Relaxed surfaces of Zr2Fe3Al (P63/mmc)

Miller indices refer to the conventional cell with roughly a = 5.0 Å, c = 8.3 Å. A slab's termination, or an adsorbate's site, needn't be the most stable one. Unless it was free, the lattice is the bulk crystal's, which may come from another functional.

A (0001) slab (4 Al, 12 Fe and 8 Zr atoms, net moment 1.1 μB), relaxed in r2SCAN with the first 8 atoms held:
24
Lattice="5.0538 0 0 -2.5269 4.3767 0 0 0 30.0144" pbc="T T F"
Zr 0 2.918 13.183
Al 0 0 13.703
Zr 2.527 1.459 14.223
Fe 0 1.499 15.792
Fe -1.229 3.627 15.792
Fe 1.229 3.627 15.792
Zr 2.527 1.459 17.312
Al 0 0 17.849
Fe 0 1.48 7.603
Fe -1.245 3.637 7.603
Fe 1.245 3.637 7.603
Zr 2.527 1.459 8.961
Al 0 0 9.624
Zr 0 2.918 10.094
Fe 1.308 0.755 11.623
Fe 3.746 0.755 11.623
Fe 2.527 2.866 11.623
Zr 0 2.918 18.37
Fe 1.29 0.745 19.921
Fe 3.763 0.745 19.921
Fe 2.527 2.887 19.921
Zr 0 2.918 21.428
Al 0 0 22.115
Zr 2.527 1.459 22.363

A (0001) slab (4 Al, 12 Fe and 8 Zr atoms, net moment 3.9 μB), relaxed in r2SCAN with the first 8 atoms held:
24
Lattice="5.0538 0 0 -2.5269 4.3767 0 0 0 30.0633" pbc="T T F"
Al 0 0 12.183
Zr 2.527 1.459 12.703
Fe 0 1.499 14.272
Fe -1.229 3.627 14.272
Fe 1.229 3.627 14.272
Zr 2.527 1.459 15.792
Al 0 0 16.329
Zr 0 2.918 16.866
Zr 2.527 1.459 7.643
Al 0 0 7.924
Zr 0 2.918 8.604
Fe 1.29 0.745 10.091
Fe 3.764 0.745 10.091
Fe 2.527 2.887 10.091
Zr 0 2.918 11.674
Fe 1.299 0.75 18.385
Fe 3.755 0.75 18.385
Fe 2.527 2.877 18.385
Zr 0 2.918 19.952
Al 0 0 20.432
Zr 2.527 1.459 21.134
Fe 0 1.473 22.511
Fe -1.251 3.64 22.511
Fe 1.251 3.64 22.511

A (10-12) slab (16 Al, 48 Fe and 32 Zr atoms), relaxed in r2SCAN:
96
Lattice="5.0538 0 0 0 24.1143 0 0 0 26.8164" pbc="T T F"
Zr 0 3.437 7.765
Zr 0 15.494 7.765
Fe 1.225 0.611 8.113
Fe 3.829 0.611 8.113
Fe 1.225 12.668 8.113
Fe 3.829 12.668 8.113
Zr 2.527 10.105 8.326
Zr 2.527 22.162 8.326
Fe 0 6.03 8.615
Fe 0 18.087 8.615
Al 0 8.564 8.764
Al 0 20.621 8.764
Al 2.527 2.592 8.924
Al 2.527 14.65 8.924
Zr 2.527 7.087 9.445
Fe 0 11.023 9.396
Zr 2.527 19.145 9.445
Fe 0 23.08 9.396
Fe 1.232 4.48 9.891
Fe 3.822 4.48 9.891
Fe 1.232 16.537 9.891
Fe 3.822 16.537 9.891
Zr 0 1.845 10.317
Zr 0 13.903 10.317
Zr 2.527 0.048 10.578
Zr 2.527 12.105 10.578
Fe 1.295 9.436 10.876
Fe 3.759 9.436 10.876
Fe 1.295 21.493 10.876
Fe 3.759 21.493 10.876
Zr 0 6.826 11.244
Zr 0 18.883 11.244
Fe 2.527 2.844 11.471
Fe 2.527 14.901 11.471
Al 2.527 5.393 11.885
Al 0 11.387 11.925
Al 2.527 17.45 11.885
Al 0 23.444 11.925
Fe 2.527 7.901 12.337
Fe 2.527 19.958 12.337
Zr 0 3.979 12.543
Zr 0 16.036 12.543
Fe 1.295 1.29 12.911
Fe 3.759 1.29 12.911
Fe 1.295 13.348 12.911
Fe 3.759 13.348 12.911
Zr 2.527 10.707 13.329
Zr 2.527 22.764 13.329
Zr 0 8.924 13.487
Zr 0 20.981 13.487
Fe 1.232 6.283 13.906
Fe 3.822 6.283 13.906
Fe 1.232 18.341 13.906
Fe 3.822 18.341 13.906
Zr 2.527 3.595 14.273
Zr 2.527 15.652 14.273
Fe 0 11.73 14.479
Fe 0 23.787 14.479
Al 0 2.181 14.932
Al 2.527 8.244 14.891
Al 0 14.238 14.932
Al 2.527 20.301 14.891
Fe 0 4.73 15.345
Fe 0 16.787 15.345
Zr 2.527 0.748 15.572
Zr 2.527 12.805 15.572
Fe 1.232 10.195 15.941
Fe 3.822 10.195 15.941
Fe 1.232 22.252 15.941
Fe 3.822 22.252 15.941
Zr 0 7.526 16.238
Zr 0 19.583 16.238
Zr 2.527 5.728 16.499
Zr 2.527 17.786 16.499
Fe 1.295 3.094 16.925
Fe 3.759 3.094 16.925
Fe 1.295 15.151 16.925
Fe 3.759 15.151 16.925
Zr 0 0.486 17.372
Fe 2.527 8.608 17.42
Zr 0 12.544 17.372
Fe 2.527 20.665 17.42
Al 0 4.981 17.893
Al 0 17.039 17.893
Al 2.527 11.067 18.053
Al 2.527 23.124 18.053
Fe 2.527 1.544 18.201
Fe 2.527 13.601 18.201
Zr 0 9.526 18.49
Zr 0 21.583 18.49
Fe 1.302 6.963 18.703
Fe 3.752 6.963 18.703
Fe 1.302 19.02 18.703
Fe 3.752 19.02 18.703
Zr 2.527 4.137 19.051
Zr 2.527 16.194 19.051

A (10-10) slab (12 Al, 36 Fe and 24 Zr atoms), relaxed in r2SCAN:
72
Lattice="5.0538 0 0 0 16.5833 0 0 0 26.7511" pbc="T T F"
Zr 0 4.706 7.549
Fe 2.527 6.214 7.537
Zr 0 12.997 7.549
Fe 2.527 14.505 7.537
Zr 0 7.783 7.557
Zr 0 16.074 7.557
Fe 1.171 2.058 8.365
Fe 3.882 2.058 8.365
Fe 1.171 10.35 8.365
Fe 3.882 10.35 8.365
Al 2.527 0.002 8.964
Al 2.527 4.136 8.98
Al 2.527 8.294 8.964
Al 2.527 12.428 8.98
Fe 1.221 6.231 9.711
Fe 3.833 6.231 9.711
Fe 1.221 14.522 9.711
Fe 3.833 14.522 9.711
Zr 0 0.521 10.446
Zr 0 3.648 10.442
Zr 0 8.812 10.446
Zr 0 11.939 10.442
Fe 2.527 2.065 10.531
Fe 2.527 10.357 10.531
Zr 2.527 4.67 11.911
Fe 0 6.232 11.867
Zr 2.527 7.757 11.907
Zr 2.527 12.962 11.911
Fe 0 14.523 11.867
Zr 2.527 16.048 11.907
Fe 1.299 2.058 12.646
Fe 3.755 2.058 12.646
Fe 1.299 10.349 12.646
Fe 3.755 10.349 12.646
Al 0 0 13.376
Al 0 4.146 13.376
Al 0 8.292 13.376
Al 0 12.437 13.376
Fe 1.299 6.234 14.105
Fe 3.755 6.234 14.105
Fe 1.299 14.526 14.105
Fe 3.755 14.526 14.105
Zr 2.527 0.535 14.844
Zr 2.527 3.621 14.84
Zr 2.527 8.826 14.844
Zr 2.527 11.913 14.84
Fe 0 2.06 14.884
Fe 0 10.352 14.884
Fe 2.527 6.226 16.22
Fe 2.527 14.518 16.22
Zr 0 4.644 16.309
Zr 0 7.771 16.305
Zr 0 12.936 16.309
Zr 0 16.063 16.305
Fe 1.221 2.061 17.04
Fe 3.833 2.061 17.04
Fe 1.221 10.353 17.04
Fe 3.833 10.353 17.04
Al 2.527 4.155 17.771
Al 2.527 8.289 17.787
Al 2.527 12.447 17.771
Al 2.527 16.581 17.787
Fe 1.171 6.233 18.386
Fe 3.882 6.233 18.386
Fe 1.171 14.525 18.386
Fe 3.882 14.525 18.386
Zr 0 0.509 19.194
Fe 2.527 2.078 19.214
Zr 0 3.586 19.202
Zr 0 8.801 19.194
Fe 2.527 10.37 19.214
Zr 0 11.878 19.202

A (10-11) slab (12 Al, 36 Fe and 24 Zr atoms), relaxed in r2SCAN with the first 24 atoms held:
72
Lattice="5.0538 0 0 0 18.7518 0 0 0 25.9585" pbc="T T F"
Fe 2.527 4.17 11.414
Zr 2.527 7.127 11.371
Fe 0 13.546 11.414
Zr 0 16.503 11.371
Al 2.527 1.623 11.765
Al 0 10.999 11.765
Fe 0 8.453 12.115
Fe 2.527 17.828 12.115
Zr 0 5.495 12.159
Zr 2.527 14.871 12.159
Zr 0 0.483 12.813
Zr 2.527 9.859 12.813
Fe 1.229 3.12 13.403
Fe 3.825 3.12 13.403
Fe 1.298 12.496 13.403
Fe 3.756 12.496 13.403
Al 2.527 5.29 13.7
Al 0 14.666 13.7
Fe 1.229 7.459 13.998
Fe 3.825 7.459 13.998
Fe 1.298 16.835 13.998
Fe 3.756 16.835 13.998
Zr 2.527 0.721 14.588
Zr 0 10.097 14.588
Zr 0 9.175 7.648
Zr 2.527 18.551 7.648
Fe 0 6.258 7.679
Fe 2.527 15.634 7.679
Al 0 3.653 7.879
Al 2.527 13.029 7.879
Fe 0 1.101 8.317
Zr 2.527 7.488 8.3
Fe 2.527 10.477 8.317
Zr 0 16.864 8.3
Zr 2.527 2.616 8.916
Zr 0 11.992 8.916
Fe 1.282 5.164 9.535
Fe 3.772 5.164 9.535
Fe 1.245 14.54 9.535
Fe 3.809 14.54 9.535
Al 0 7.345 9.869
Al 2.527 16.721 9.869
Fe 1.244 0.118 10.119
Fe 3.81 0.118 10.119
Fe 1.283 9.494 10.119
Fe 3.77 9.494 10.119
Zr 0 2.756 10.702
Zr 2.527 12.132 10.702
Fe 0 2.146 15.308
Zr 0 5.04 15.25
Fe 2.527 11.522 15.308
Zr 2.527 14.416 15.25
Al 2.527 8.944 15.594
Al 0 18.319 15.594
Fe 2.527 6.453 15.968
Fe 0 15.829 15.968
Zr 2.527 3.461 16.206
Zr 0 12.837 16.206
Zr 0 7.835 16.637
Zr 2.527 17.21 16.637
Fe 1.259 1.066 17.186
Fe 3.795 1.066 17.186
Fe 1.268 10.442 17.186
Fe 3.786 10.442 17.186
Al 0 3.253 17.724
Al 2.527 12.629 17.724
Fe 1.265 5.544 17.777
Fe 3.788 5.544 17.777
Fe 1.262 14.919 17.777
Fe 3.792 14.919 17.777
Zr 2.527 8.095 18.314
Zr 0 17.471 18.314

A (20-21) slab (12 Al, 36 Fe and 24 Zr atoms, net moment 3.2 μB), relaxed in r2SCAN with the first 26 atoms held:
72
Lattice="5.0538 0 0 2.5269 17.1511 0 0 0 27.2057" pbc="T T F"
Zr 2.527 15.887 11.242
Al 5.054 12.026 11.732
Zr 2.527 8.164 12.222
Fe 1.229 1.064 12.59
Fe 3.825 1.064 12.59
Zr 5.054 3.766 12.57
Fe 5.054 9.624 12.648
Al 5.054 16.034 12.79
Fe 2.527 5.294 12.932
Zr 2.527 11.151 13.01
Fe 3.756 13.854 12.989
Fe 6.352 13.854 12.989
Zr 5.054 6.753 13.358
Al 2.527 2.892 13.848
Zr 2.527 16.181 14.338
Fe 3.825 9.081 14.706
Fe 6.283 9.081 14.706
Zr 5.054 11.784 14.686
Fe 2.527 0.49 14.764
Al 2.527 6.9 14.906
Fe 2.527 13.311 15.047
Zr 5.054 2.017 15.126
Fe 1.229 4.72 15.105
Fe 3.825 4.72 15.105
Zr 5.054 14.77 15.474
Al 2.527 10.909 15.964
Al 2.527 13.078 7.573
Zr 5.054 9.297 8.088
Zr 2.527 4.887 8.325
Fe 1.297 2.181 8.504
Fe 3.756 2.181 8.504
Fe 2.527 10.697 8.483
Al 2.527 17.098 8.458
Fe 5.054 6.47 8.737
Zr 5.054 12.295 8.765
Fe 3.765 14.897 8.863
Fe 6.343 14.897 8.863
Zr 2.527 7.879 9.161
Al 5.054 4.061 9.587
Zr 2.527 0.084 9.949
Fe 5.054 1.604 10.533
Fe 3.771 10.188 10.467
Fe 6.337 10.188 10.467
Zr 2.527 12.872 10.479
Al 5.054 8.023 10.691
Fe 5.054 14.393 10.833
Zr 2.527 3.13 10.871
Fe 1.309 5.836 10.855
Fe 3.745 5.836 10.855
Zr 5.054 7.023 16.457
Zr 2.527 2.641 16.823
Fe 3.836 17.098 16.844
Fe 6.272 17.098 16.844
Fe 2.527 8.542 16.855
Al 2.527 14.913 17.001
Fe 5.054 4.18 17.169
Zr 5.054 10.054 17.235
Fe 3.801 12.739 17.213
Fe 6.306 12.739 17.213
Zr 2.527 5.679 17.728
Al 5.054 1.723 18.11
Zr 5.054 15.052 18.527
Fe 1.273 8 18.801
Fe 3.781 8 18.801
Zr 2.527 10.62 18.92
Fe 2.527 16.464 18.962
Fe 1.3 3.598 19.202
Fe 3.754 3.598 19.202
Fe 5.054 12.174 19.174
Al 5.054 5.814 19.26
Zr 2.527 0.895 19.372
Zr 2.527 13.6 19.585

A (20-23) slab (16 Al, 48 Fe and 32 Zr atoms), relaxed in r2SCAN with the first 40 atoms held:
96
Lattice="5.0538 0 0 2.5269 21.152 0 0 0 29.3785" pbc="T T F"
Zr 2.527 13.486 11.859
Fe 1.229 5.862 12.31
Fe 3.825 5.862 12.31
Fe 2.527 16.401 12.357
Al 2.527 18.969 12.479
Fe 5.054 0.384 12.6
Fe 3.756 10.923 12.647
Fe 6.352 10.923 12.647
Zr 5.054 3.299 13.098
Al 5.054 13.001 13.337
Zr 5.054 17.656 13.3
Zr 5.054 8.347 13.373
Zr 2.527 1.551 13.575
Fe 3.756 15.079 14.026
Fe 6.352 15.079 14.026
Fe 2.527 4.466 14.073
Al 2.527 7.034 14.194
Fe 2.527 9.602 14.316
Fe 3.825 20.141 14.363
Fe 6.283 20.141 14.363
Zr 2.527 12.517 14.814
Zr 5.054 5.721 15.016
Al 5.054 1.067 15.052
Zr 2.527 17.565 15.089
Zr 5.054 10.769 15.291
Fe 1.298 3.145 15.742
Fe 3.756 3.145 15.742
Fe 5.054 13.684 15.789
Al 5.054 16.252 15.91
Fe 5.054 18.819 16.032
Fe 1.229 8.206 16.078
Fe 3.825 8.206 16.078
Zr 2.527 0.583 16.53
Zr 2.527 14.939 16.731
Zr 2.527 5.63 16.805
Al 2.527 10.284 16.768
Zr 2.527 19.986 17.006
Fe 5.054 1.749 17.504
Fe 3.825 12.363 17.458
Fe 6.283 12.363 17.458
Fe 1.223 4.36 7.671
Fe 3.831 4.36 7.671
Al 5.054 6.545 8.082
Zr 5.054 1.918 8.321
Zr 5.054 16.483 8.635
Al 2.527 0.505 8.955
Fe 1.311 8.517 9.005
Fe 3.743 8.517 9.005
Fe 5.054 19.146 9.138
Fe 2.527 3.032 9.183
Fe 3.835 13.708 9.367
Fe 6.273 13.708 9.367
Zr 2.527 6.037 9.506
Zr 2.527 20.288 9.831
Zr 2.527 11.113 9.876
Al 2.527 15.784 9.885
Zr 5.054 4.324 10.21
Fe 5.054 7.188 10.636
Fe 3.819 17.791 10.612
Fe 6.288 17.791 10.612
Al 5.054 9.796 10.759
Fe 1.228 1.687 10.907
Fe 3.826 1.687 10.907
Fe 5.054 12.3 10.903
Zr 5.054 15.244 11.382
Al 2.527 3.786 11.606
Zr 2.527 8.457 11.561
Zr 5.054 20.302 11.654
Al 5.054 4.297 17.633
Fe 5.054 6.875 17.708
Fe 3.776 17.425 17.788
Fe 6.332 17.425 17.788
Zr 5.054 9.768 18.202
Zr 2.527 2.965 18.473
Zr 5.054 14.793 18.489
Al 5.054 19.501 18.461
Zr 2.527 8.033 18.716
Fe 1.229 0.428 19.192
Fe 3.825 0.428 19.192
Fe 2.527 11.033 19.195
Al 2.527 13.561 19.426
Fe 2.527 16.134 19.37
Fe 1.295 5.481 19.487
Fe 3.759 5.481 19.487
Zr 2.527 18.965 19.865
Zr 5.054 12.077 20.125
Al 5.054 7.49 20.195
Zr 5.054 2.983 20.29
Zr 5.054 17.234 20.305
Fe 1.304 9.578 20.699
Fe 3.75 9.578 20.699
Fe 5.054 20.122 20.881
Fe 2.527 4.116 20.953
Al 2.527 1.564 21.16
Zr 2.527 6.801 21.454
Zr 5.054 0.17 21.639
